Relaxed structures: CdSe0.125Te0.875/Zn0.25Cd0.75Te on MgTe(110)

Each layer is strained to the substrate's lattice, and an alloy is one quasirandom cell.

Bulk Zn0.25Cd0.75Te, strained in its (110) plane (12 Cd, 16 Te and 4 Zn atoms), relaxed in r2SCAN+rVV10:
32
Lattice="9.1245 0 0 0 12.904 0 0 0 9.0336" pbc="T T T"
Te 6.952 11.424 1.147
Zn 0.026 0.03 1.199
Cd 4.539 0.012 1.198
Te 2.282 4.747 1.23
Te 6.844 4.774 1.238
Cd 0.016 6.415 1.188
Cd 4.547 6.424 1.185
Te 2.176 11.329 1.244
Te 0.003 1.707 3.291
Te 4.562 1.802 3.381
Zn 2.259 3.19 3.366
Zn 6.868 3.197 3.367
Te 0.102 8.166 3.388
Te 4.449 8.196 3.375
Zn 2.256 9.716 3.365
Cd 6.853 9.698 3.365
Te 2.272 4.717 5.537
Te 6.853 4.744 5.531
Te 2.278 11.231 5.538
Cd 0.026 0.033 5.585
Cd 4.533 0.025 5.572
Cd 0.015 6.408 5.587
Cd 4.546 6.415 5.582
Te 6.842 11.327 5.644
Te 4.558 1.587 7.903
Cd 2.258 3.191 7.916
Cd 6.875 3.194 7.917
Te 0.001 8.014 7.905
Te 4.563 8.042 7.908
Cd 2.266 9.707 7.934
Cd 6.86 9.698 7.94
Te 0.014 1.494 8.011

A superlattice of the two layers (56 Cd, 4 Se, 60 Te and 8 Zn atoms), relaxed in r2SCAN:
128
Lattice="9.1245 0 0 0 12.904 0 0 0 36.4528" pbc="T T T"
Cd 4.558 0.008 1.195
Te 2.261 4.784 1.22
Te 6.859 4.779 1.156
Cd 4.559 6.408 1.17
Cd 9.123 6.447 1.154
Te 2.257 11.297 1.16
Te 6.867 11.299 1.24
Cd 0.005 0.098 1.3
Se 0.025 1.632 3.503
Te 4.541 1.639 3.49
Cd 6.939 3.136 3.46
Te 0.016 8.006 3.491
Te 4.545 7.997 3.493
Cd 6.839 9.624 3.509
Cd 2.284 9.664 3.454
Cd 2.191 3.222 3.582
Cd -0.001 0.081 5.685
Te 6.857 4.798 5.741
Te 2.259 11.298 5.746
Se 2.267 4.789 5.763
Cd 0.095 6.349 5.773
Cd 4.466 6.326 5.769
Te 6.867 11.297 5.768
Cd 4.565 12.898 5.766
Cd 2.272 3.298 7.98
Te 0.015 8.021 8.045
Te 0.023 1.606 8.068
Te 4.541 1.625 8.054
Cd 6.853 3.218 8.065
Te 4.548 8.017 8.051
Cd 2.274 9.696 8.07
Cd 6.852 9.667 8.068
Cd 4.555 0.019 10.37
Te 2.267 4.777 10.389
Te 6.859 4.787 10.398
Cd 0.008 6.439 10.362
Cd 4.556 6.412 10.375
Te 2.26 11.302 10.39
Te 6.867 11.304 10.38
Cd 0.011 0.105 10.481
Se 0.027 1.63 12.696
Te 4.546 1.64 12.671
Cd 6.943 3.138 12.692
Te 0.016 8.01 12.687
Te 4.551 7.996 12.697
Cd 6.841 9.635 12.659
Cd 2.288 9.663 12.676
Cd 2.194 3.219 12.759
Cd 0.003 0.091 14.888
Se 2.263 4.782 14.948
Te 6.875 11.299 14.919
Cd 4.57 12.892 14.939
Te 6.868 4.779 14.991
Cd 4.473 6.317 14.97
Cd 0.096 6.35 14.965
Te 2.259 11.299 14.965
Te 4.538 1.629 17.215
Cd 2.249 3.27 17.154
Te 0.021 8.011 17.242
Te 4.549 8.049 17.229
Cd 6.87 9.681 17.228
Te 0.035 1.524 17.33
Cd 6.881 3.179 17.311
Cd 2.262 9.72 17.304
Cd 4.535 0.039 19.542
Te 6.948 11.443 19.458
Zn 0.027 0.044 19.558
Te 2.285 4.754 19.564
Te 6.841 4.801 19.632
Cd 0.023 6.423 19.566
Cd 4.54 6.444 19.553
Te 2.177 11.357 19.626
Te -0.001 1.722 21.644
Te 4.564 1.813 21.738
Zn 2.261 3.2 21.711
Zn 6.864 3.211 21.738
Te 0.1 8.194 21.749
Te 4.449 8.224 21.734
Zn 2.255 9.742 21.737
Cd 6.852 9.729 21.698
Cd 0.023 0.05 23.939
Cd 4.532 0.038 23.928
Te 2.27 4.734 23.882
Te 6.852 4.76 23.899
Cd 0.013 6.426 23.943
Cd 4.546 6.432 23.934
Te 2.276 11.252 23.909
Te 6.841 11.341 23.994
Te 4.557 1.6 26.263
Cd 2.258 3.205 26.264
Cd 6.874 3.202 26.275
Te 0 8.028 26.264
Te 4.563 8.057 26.263
Cd 2.265 9.718 26.295
Cd 6.86 9.715 26.297
Te 0.014 1.508 26.366
Te 6.95 11.436 28.546
Zn 0.022 0.042 28.59
Cd 4.537 0.023 28.595
Te 2.281 4.761 28.617
Te 6.841 4.79 28.62
Cd 0.014 6.43 28.584
Cd 4.546 6.441 28.576
Te 2.174 11.347 28.629
Te 0 1.72 30.675
Zn 6.864 3.206 30.742
Zn 2.254 9.738 30.748
Te 4.561 1.811 30.78
Zn 2.258 3.2 30.753
Te 0.103 8.186 30.781
Te 4.447 8.224 30.759
Cd 6.853 9.718 30.777
Te 2.275 4.735 32.923
Te 6.844 4.782 32.879
Te 2.278 11.253 32.918
Cd 0.022 0.044 32.966
Cd 4.53 0.045 32.982
Cd 0.017 6.422 32.979
Cd 4.539 6.437 32.959
Te 6.837 11.341 33.07
Te 0 1.588 35.338
Te 4.56 1.6 35.328
Cd 2.275 3.232 35.32
Cd 6.849 3.24 35.252
Te 4.563 8.025 35.309
Te 9.121 8.039 35.293
Cd 2.279 9.695 35.285
Cd 6.844 9.701 35.362
